Relaxed structures: Fm-3m ThN(111) on R3m InGaZnO4(11-20)

12 cells of ThN(111) on 3 of InGaZnO4(11-20), with [01-1] along [4-40-1]; the film is strained by +4.9% and +1.6% in the plane and −3.2% along its normal. The learned potential PET-MAD placed the film on the substrate, for up to three pairs of terminations. DFT then relaxed up to 6 Å on each side of the interface, with the rest of the substrate held and the rest of the film rigid, and the same atoms of each slab alone.

The interface (33 Ga, 33 In, 48 N, 132 O, 48 Th and 33 Zn atoms), relaxed in r2SCAN+rVV10:
327
Lattice="7.6439 8.5737 0 -9.5549 8.5737 0 0 0 43.2" pbc="T T F"
O -1.844 4.18 7.282
O -7.63 7.833 7.312
O -1.897 7.833 7.312
O 3.836 7.833 7.312
O -5.666 12.754 7.282
O 0.067 12.754 7.282
O 0.313 2.14 7.392
O -3.95 5.733 7.425
O 1.783 5.733 7.425
O -3.509 10.713 7.392
O 2.224 10.713 7.392
O -2.039 14.306 7.425
In -3.798 3.436 7.54
In 1.935 3.436 7.54
In -1.887 12.01 7.54
Ga -2.104 6.018 7.553
Ga 3.629 6.018 7.553
Ga -0.193 14.592 7.553
Zn -9.189 8.854 7.651
Zn -3.456 8.854 7.651
Zn 2.277 8.854 7.651
O -4.706 8.067 8.92
O 1.027 8.067 8.92
O 6.76 8.067 8.92
Zn -6.638 8.566 8.934
Zn -0.905 8.566 8.934
Zn 4.828 8.566 8.934
In -0.932 3.05 8.953
Ga -4.809 6.088 9.034
Ga 0.924 6.088 9.034
O -6.641 10.573 8.952
O -0.909 10.573 8.952
O 4.824 10.573 8.952
In -4.754 11.623 8.953
In 0.979 11.623 8.953
Ga -2.898 14.662 9.034
O -6.696 6.097 9.097
O -0.962 6.097 9.097
O 4.77 6.097 9.097
O 0.88 4.138 9.266
O -2.942 12.712 9.266
O 2.791 12.712 9.266
O -7.597 8.072 10.646
O -1.864 8.072 10.646
O 3.869 8.072 10.646
O -0.022 1.94 10.682
In 1.912 2.963 10.709
O -1.945 4.095 10.676
Ga -1.917 6.053 10.713
Ga 3.816 6.053 10.713
O -3.817 6.177 10.691
O 1.916 6.177 10.691
Zn -3.801 8.552 10.703
Zn 1.932 8.552 10.703
O -3.844 10.513 10.682
O 1.889 10.513 10.682
In -1.91 11.536 10.709
In 3.823 11.536 10.709
O -5.767 12.669 10.676
O -0.034 12.669 10.676
Ga -0.006 14.627 10.713
O -1.906 14.751 10.691
Zn -1.89 17.125 10.703
In -0.956 3.033 12.339
O 0.955 4.107 12.339
O -6.688 6.074 12.339
Ga -4.777 6.055 12.339
O -0.956 6.074 12.339
Ga 0.955 6.055 12.339
O 4.777 6.074 12.339
O -4.777 8.024 12.339
O 0.955 8.024 12.339
O 6.688 8.024 12.339
Zn -6.688 8.58 12.339
Zn -0.956 8.58 12.339
Zn 4.777 8.58 12.339
O -6.688 10.547 12.339
O -0.956 10.547 12.339
O 4.777 10.547 12.339
In -4.777 11.607 12.339
In 0.955 11.607 12.339
O -2.867 12.68 12.339
O 2.866 12.68 12.339
Ga -2.867 14.629 12.339
Zn 0 0.006 13.994
O 0 1.974 13.994
In 1.911 3.033 13.994
O -1.911 4.107 13.994
O -3.822 6.074 13.994
Ga -1.911 6.055 13.994
O 1.911 6.074 13.994
Ga 3.822 6.055 13.994
O -7.644 8.024 13.994
O -1.911 8.024 13.994
O 3.822 8.024 13.994
Zn -3.822 8.58 13.994
Zn 1.911 8.58 13.994
O -3.822 10.547 13.994
O 1.911 10.547 13.994
In -1.911 11.607 13.994
In 3.822 11.607 13.994
O -5.733 12.68 13.994
O 0 12.68 13.994
O -1.911 14.647 13.994
Ga 0 14.629 13.994
In -0.956 3.033 15.649
O 0.955 4.107 15.649
O -6.688 6.074 15.649
Ga -4.777 6.055 15.649
O -0.956 6.074 15.649
Ga 0.955 6.055 15.649
O 4.777 6.074 15.649
O -4.777 8.024 15.649
O 0.955 8.024 15.649
O 6.688 8.024 15.649
Zn -6.688 8.58 15.649
Zn -0.956 8.58 15.649
Zn 4.777 8.58 15.649
O -6.688 10.547 15.649
O -0.956 10.547 15.649
O 4.777 10.547 15.649
In -4.777 11.607 15.649
In 0.955 11.607 15.649
O -2.867 12.68 15.649
O 2.866 12.68 15.649
Ga -2.867 14.629 15.649
Zn 0 0.006 17.303
O 0 1.974 17.303
In 1.911 3.033 17.303
O -1.911 4.107 17.303
O -3.822 6.074 17.303
Ga -1.911 6.055 17.303
O 1.911 6.074 17.303
Ga 3.822 6.055 17.303
O -7.644 8.024 17.303
O -1.911 8.024 17.303
O 3.822 8.024 17.303
Zn -3.822 8.58 17.303
Zn 1.911 8.58 17.303
O -3.822 10.547 17.303
O 1.911 10.547 17.303
In -1.911 11.607 17.303
In 3.822 11.607 17.303
O -5.733 12.68 17.303
O 0 12.68 17.303
O -1.911 14.647 17.303
Ga 0 14.629 17.303
In -0.956 3.033 18.959
O 0.955 4.107 18.959
O -6.688 6.074 18.959
Ga -4.777 6.055 18.959
O -0.956 6.074 18.959
Ga 0.955 6.055 18.959
O 4.777 6.074 18.959
O -4.777 8.024 18.959
O 0.955 8.024 18.959
O 6.688 8.024 18.959
Zn -6.688 8.58 18.959
Zn -0.956 8.58 18.959
Zn 4.777 8.58 18.959
O -6.688 10.547 18.959
O -0.956 10.547 18.959
O 4.777 10.547 18.959
In -4.777 11.607 18.959
In 0.955 11.607 18.959
O -2.867 12.68 18.959
O 2.866 12.68 18.959
Ga -2.867 14.629 18.959
O -7.692 8.01 20.549
O 3.775 7.959 20.535
Zn -3.776 8.648 20.54
Zn -0.022 0.038 20.606
O -0.024 1.993 20.614
In 1.904 3.038 20.597
O -1.953 4.134 20.608
O 1.933 5.987 20.589
Ga 3.837 5.975 20.61
O -3.824 6.074 20.564
Ga -1.884 6.074 20.639
O -1.94 8.038 20.565
Zn 1.922 8.603 20.587
O -3.775 10.577 20.587
O 1.947 10.565 20.598
In -1.839 11.621 20.637
In 3.795 11.631 20.594
O -1.919 14.63 20.634
Ga -0.045 14.557 20.6
O -5.701 12.614 20.734
O 0.095 12.635 20.733
Zn -6.66 8.592 22.038
Ga -4.92 6.154 22.082
Zn -0.773 8.39 22.112
Zn 4.817 8.43 22.061
O 4.796 10.448 22.07
In -1.057 3.084 22.23
O 0.867 4.035 22.24
O 4.909 6.16 22.188
O -0.866 6.286 22.199
O -4.774 8.003 22.209
Ga 0.984 5.956 22.259
O -6.817 6.251 22.297
O 1.145 7.959 22.334
O 6.742 8.048 22.291
O -0.885 10.338 22.267
O -6.749 10.49 22.303
O -2.707 12.666 22.328
In -4.694 11.503 22.377
Ga -2.711 14.618 22.401
O -4.589 4.43 22.575
In 1.066 11.345 22.562
O 2.213 5.809 23.732
Zn 2.516 7.938 23.689
O -0.374 2.119 23.941
In 1.779 2.989 23.89
Ga -3.18 4.322 23.886
In 3.571 10.282 23.888
In -2.138 11.167 23.851
Ga 4.207 6.04 23.969
Zn -4.337 8.684 24.017
Zn 6.467 8.789 24.084
O -0.104 12.552 24.095
Ga 0.151 14.457 24.083
O -1.773 14.844 24.102
O -4.901 12.806 24.16
O -4.07 5.206 25.513
O -0.223 4.595 25.662
O 2.167 7.52 25.728
O -1.35 8.059 25.688
O -4.7 10.752 25.698
O -8.598 9.307 25.79
O 1.214 10.897 25.913
Th -0.682 2.345 26.212
Th 1.815 5.287 26.287
Th -4.245 12.879 26.319
Th -1.608 15.826 26.321
Th -1.881 5.952 26.406
Th 4.364 8.06 26.442
Th -0.428 12.343 26.401
Th -5.525 6.652 26.596
Th 0.603 8.834 26.616
Th -3.023 9.472 26.564
Th -6.638 10.111 26.588
Th 3.203 11.695 26.7
N -2.271 3.815 27.827
N 0.239 6.55 27.847
N -2.063 13.748 27.838
N 1.227 2.957 27.886
N 3.832 5.947 27.864
N -3.396 7.268 27.901
N -7.183 7.967 27.942
N 6.446 8.723 27.879
N -0.911 10.267 27.946
N 2.79 9.425 28.006
N 1.6 13.052 27.951
N -4.545 10.937 28.299
Th -0.286 4.463 29.337
Th 4.858 10.178 29.347
Th -6.191 12.338 29.315
Th -3.626 15.165 29.309
Th -3.91 5.204 29.434
Th 2.279 7.325 29.393
Th -5.04 8.738 29.403
Th -8.767 9.42 29.352
Th -2.503 11.645 29.359
Th 0.006 14.476 29.356
Th -1.397 8.022 29.461
Th 1.156 10.912 29.45
N -0.718 2.336 30.861
N 1.794 5.147 30.875
N -1.853 5.868 30.889
N -5.567 6.6 30.92
N 4.336 8.038 30.874
N 0.704 8.775 30.906
N -2.982 9.496 30.922
N -6.664 10.211 30.895
N 3.248 11.582 30.921
N -0.435 12.31 30.908
N -4.159 13.026 30.883
N -1.547 15.895 30.897
Th 1.319 3.025 32.298
Th -2.344 3.74 32.298
Th 3.867 5.883 32.298
Th 0.204 6.597 32.298
Th -3.459 7.312 32.298
Th -7.122 8.026 32.298
Th 6.415 8.741 32.298
Th 2.752 9.455 32.298
Th -0.911 10.17 32.298
Th -4.574 10.884 32.298
Th 1.637 13.028 32.298
Th -2.026 13.742 32.298
N -0.29 4.481 33.467
N -3.953 5.195 33.467
N 2.258 7.339 33.467
N -1.405 8.053 33.467
N -5.068 8.768 33.467
N -8.73 9.482 33.467
N 4.806 10.197 33.467
N 1.143 10.911 33.467
N -2.52 11.626 33.467
N -6.183 12.34 33.467
N 0.028 14.483 33.467
N -3.635 15.198 33.467
Th -0.658 2.202 35.347
Th 1.89 5.06 35.347
Th -1.772 5.775 35.347
Th -5.435 6.489 35.347
Th 4.438 7.918 35.347
Th 0.775 8.633 35.347
Th -2.887 9.347 35.347
Th -6.55 10.062 35.347
Th 3.323 11.491 35.347
Th -0.339 12.205 35.347
Th -4.002 12.919 35.347
Th -1.454 15.777 35.347
N 1.381 2.95 36
N -2.281 3.664 36
N 3.929 5.808 36
N 0.267 6.522 36
N -3.396 7.237 36
N -7.059 7.951 36
N 6.477 8.666 36
N 2.815 9.38 36
N -0.848 10.094 36
N -4.511 10.809 36
N 1.7 12.952 36
N -1.963 13.667 36

The strained slab of Fm-3m ThN(111) alone (48 N and 48 Th atoms), relaxed in r2SCAN+rVV10:
96
Lattice="7.6439 8.5737 0 -9.5549 8.5737 0 0 0 22.4" pbc="T T F"
Th -0.674 2.371 6.494
Th 1.872 5.244 6.48
Th -1.812 5.944 6.485
Th -5.453 6.655 6.494
Th 4.396 8.084 6.487
Th 0.757 8.798 6.492
Th -2.904 9.529 6.48
Th -6.59 10.228 6.485
Th 3.306 11.672 6.48
Th -0.378 12.372 6.486
Th -4.022 13.085 6.494
Th -1.471 15.959 6.481
N -2.231 3.77 7.748
N 3.98 5.912 7.749
N -7.008 8.056 7.748
N -0.797 10.2 7.748
N 1.425 3.037 7.761
N 0.331 6.605 7.753
N -3.351 7.325 7.764
N 6.542 8.746 7.751
N 2.859 9.468 7.764
N -4.447 10.89 7.753
N 1.765 13.032 7.753
N -1.918 13.754 7.762
Th -0.177 4.489 9.234
Th -3.834 5.198 9.247
Th 2.376 7.342 9.248
Th -1.289 8.062 9.24
Th -4.955 8.775 9.234
Th -8.613 9.484 9.246
Th 4.922 10.204 9.239
Th 1.256 10.918 9.234
Th -2.401 11.629 9.247
Th -6.067 12.348 9.241
Th 0.144 14.492 9.241
Th -3.521 15.206 9.234
N -0.643 2.34 10.782
N 1.893 5.198 10.777
N -1.769 5.915 10.778
N -5.419 6.626 10.781
N 4.441 8.057 10.778
N 0.79 8.771 10.781
N -2.885 9.484 10.776
N -6.547 10.201 10.778
N 3.326 11.627 10.776
N -0.335 12.345 10.778
N -3.988 13.056 10.78
N -1.451 15.915 10.777
Th 1.426 3.047 12.156
Th -2.237 3.762 12.156
Th 3.974 5.905 12.156
Th 0.311 6.62 12.156
Th -3.352 7.334 12.156
Th -7.015 8.049 12.156
Th 6.522 8.763 12.156
Th 2.859 9.477 12.156
Th -0.804 10.192 12.156
Th -4.467 10.906 12.156
Th 1.744 13.05 12.156
Th -1.919 13.764 12.156
N -0.183 4.503 13.324
N -3.846 5.217 13.324
N 2.365 7.361 13.324
N -1.298 8.075 13.324
N -4.961 8.79 13.324
N -8.623 9.504 13.324
N 4.913 10.219 13.324
N 1.25 10.933 13.324
N -2.413 11.648 13.324
N -6.075 12.362 13.324
N 0.135 14.506 13.324
N -3.528 15.22 13.324
Th -0.551 2.224 15.204
Th 1.997 5.082 15.204
Th -1.665 5.797 15.204
Th -5.328 6.511 15.204
Th 4.545 7.94 15.204
Th 0.882 8.655 15.204
Th -2.78 9.369 15.204
Th -6.443 10.084 15.204
Th 3.43 11.513 15.204
Th -0.232 12.227 15.204
Th -3.895 12.942 15.204
Th -1.347 15.8 15.204
N 1.488 2.972 15.858
N -2.174 3.686 15.858
N 4.036 5.83 15.858
N 0.374 6.544 15.858
N -3.289 7.259 15.858
N -6.952 7.973 15.858
N 6.584 8.688 15.858
N 2.922 9.402 15.858
N -0.741 10.117 15.858
N -4.404 10.831 15.858
N 1.807 12.974 15.858
N -1.856 13.689 15.858
